Relaxed surfaces of BaSr2As2 (P-3m1)

Miller indices refer to the conventional cell with roughly a = 5.0 Å, c = 7.7 Å. A slab's termination, or an adsorbate's site, needn't be the most stable one. Unless it was free, the lattice is the bulk crystal's, which may come from another functional.

A (0001) slab (4 As, 2 Ba and 4 Sr atoms), relaxed in r2SCAN:
10
Lattice="5.122 0 0 -2.561 4.4358 0 0 0 29.4815" pbc="T T F"
Sr 0 2.957 7.894
As 2.561 1.479 8.777
Ba 0 0 10.733
As 0 2.957 12.678
Sr 2.561 1.479 13.543
Sr 0 2.957 15.938
As 2.561 1.479 16.803
Ba 0 0 18.749
As 0 2.957 20.704
Sr 2.561 1.479 21.587

A (01-11) slab (8 As, 4 Ba and 8 Sr atoms), relaxed in r2SCAN:
20
Lattice="5.122 0 0 -2.561 9.179 0 0 0 29.9" pbc="T T F"
Sr 2.561 5.144 7.971
As 0 6.644 8.765
Ba 0 0.101 9.188
As 2.561 2.395 9.492
Sr 0 3.861 10.416
Sr 0 7.397 11.754
As 2.561 8.896 12.623
Ba 2.561 2.145 13.014
As 0 4.58 13.405
Sr 2.561 6.05 14.25
Sr 0 0.381 15.65
As 2.561 1.851 16.495
Ba 0 4.286 16.886
As 2.561 6.714 17.277
Sr 0 8.213 18.146
Sr 2.561 2.569 19.484
As 0 4.035 20.408
Ba 2.561 6.33 20.712
As 0 8.966 21.135
Sr 0 1.286 21.929

A (01-12) slab (20 As, 10 Ba and 20 Sr atoms), relaxed in r2SCAN:
50
Lattice="10.244 0 0 0 11.97 0 0 0 30.6896" pbc="T T F"
Sr 0.001 7.142 8.137
Ba 0.012 11.174 8.107
Sr 5.117 7.858 8.237
As 7.912 9.098 8.449
As 2.329 9.074 8.493
As 5.135 5.666 10.476
As 10.222 5.367 10.636
Ba 2.688 3.314 10.935
Ba 7.536 3.347 10.925
Sr 7.762 7.229 10.934
Sr 2.766 11.031 10.886
Sr 7.493 11.049 10.87
Sr 2.482 7.178 10.991
As 0.005 0.686 11.055
As 5.132 0.918 11.496
As 2.592 8.997 13.448
As 7.662 9.012 13.418
Sr 0.015 10.648 13.582
Sr 10.188 2.482 13.745
Sr 5.118 10.712 13.839
Ba 5.162 6.619 13.892
Ba 10.195 6.53 13.966
Sr 5.176 2.519 14.093
As 2.539 4.138 14.214
As 7.711 4.176 14.435
As 10.216 0.292 16.254
As 5.144 0.33 16.476
Sr 2.507 1.949 16.597
Ba 7.732 9.908 16.724
Ba 2.521 9.819 16.798
Sr 7.739 1.986 16.945
Sr 2.565 5.726 16.85
Sr 7.668 5.79 17.108
As 5.091 7.441 17.242
As 0.021 7.425 17.272
As 2.551 3.549 19.193
As 7.678 3.781 19.635
Sr 5.201 9.26 19.699
Ba 0.147 1.121 19.764
Ba 4.995 1.154 19.755
Sr 0.19 5.389 19.819
Sr 4.917 5.407 19.804
Sr 10.165 9.209 19.756
As 7.705 11.071 20.054
As 2.548 10.772 20.213
As 10.015 7.339 22.241
As 5.354 7.364 22.196
Sr 2.566 8.579 22.453
Ba 7.671 5.264 22.582
Sr 7.682 9.296 22.553

A (01-13) slab (12 As, 6 Ba and 12 Sr atoms), relaxed in r2SCAN:
30
Lattice="5.122 0 0 -2.561 15.5455 0 0 0 29.078" pbc="T T F"
Sr 0 4.125 7.927
As 2.561 2.438 8.191
Ba 0 0.363 8.833
Sr 2.561 11.772 9.621
As 0 13.31 9.67
Sr 2.561 7.533 10.219
As 0 5.965 10.378
Ba 2.561 3.698 11.185
Sr 0 15.327 11.971
As 0 1.463 12.094
As 2.561 9.85 12.213
Sr 0 11.559 12.393
Ba 0 7.555 13.388
Sr 0 3.644 14.269
As 2.561 5.419 14.358
As 0 13.567 14.72
Sr 2.561 15.342 14.809
Ba 2.561 11.431 15.69
Sr 2.561 7.427 16.685
As 0 9.136 16.865
As 0 1.978 16.984
Sr 2.561 3.658 17.107
Ba 0 15.288 17.893
As 2.561 13.021 18.7
Sr 0 11.453 18.859
As 2.561 5.676 19.408
Sr 0 7.214 19.457
Ba 0 3.077 20.245
As 2.561 1.003 20.887
Sr 2.561 14.861 21.151
